Relaxed structures from a DFT study of gaseous Mo(CO)2(NH3); name: amminedicarbonylmolybdenum

They can include metastable forms and fragments. An ion may have rearranged or come apart. Learned potentials proposed many of the starting structures.

The neutral form of Mo(CO)2(NH3) (2 C, 3 H, 1 Mo, 1 N and 2 O atoms, singlet), relaxed in ωB97X-D3(BJ):
9
pbc="F F F"
Mo 0.413 -0.817 -0.943
C -0.118 0.845 -1.619
O -0.448 1.905 -1.987
C 1.82 0.127 -0.148
O 2.659 0.753 0.372
N -0.932 -0.766 0.854
H -1.926 -0.894 0.689
H -0.669 -1.352 1.641
H -0.799 0.198 1.142

The cation of Mo(CO)2(NH3) (2 C, 3 H, 1 Mo, 1 N and 2 O atoms, charge +1, quartet), relaxed in ωB97X-D3(BJ):
9
pbc="F F F"
Mo 0.389 -0.582 -0.04
C -1.315 -0.164 -0.988
O -2.283 0.06 -1.534
C 0.357 -2.393 -1.025
O 0.316 -3.377 -1.578
N 0.621 1.354 1.145
H -0.186 1.515 1.745
H 1.438 1.426 1.75
H 0.662 2.161 0.524

The anion of Mo(CO)2(NH3) (2 C, 3 H, 1 Mo, 1 N and 2 O atoms, charge -1, doublet), relaxed in ωB97X-D3(BJ):
9
pbc="F F F"
Mo 0.416 -0.822 -0.953
C -0.095 0.857 -1.581
O -0.418 1.941 -1.93
C 1.791 0.143 -0.145
O 2.627 0.788 0.389
N -0.923 -0.746 0.839
H -1.89 -0.944 0.602
H -0.639 -1.408 1.556
H -0.868 0.191 1.223
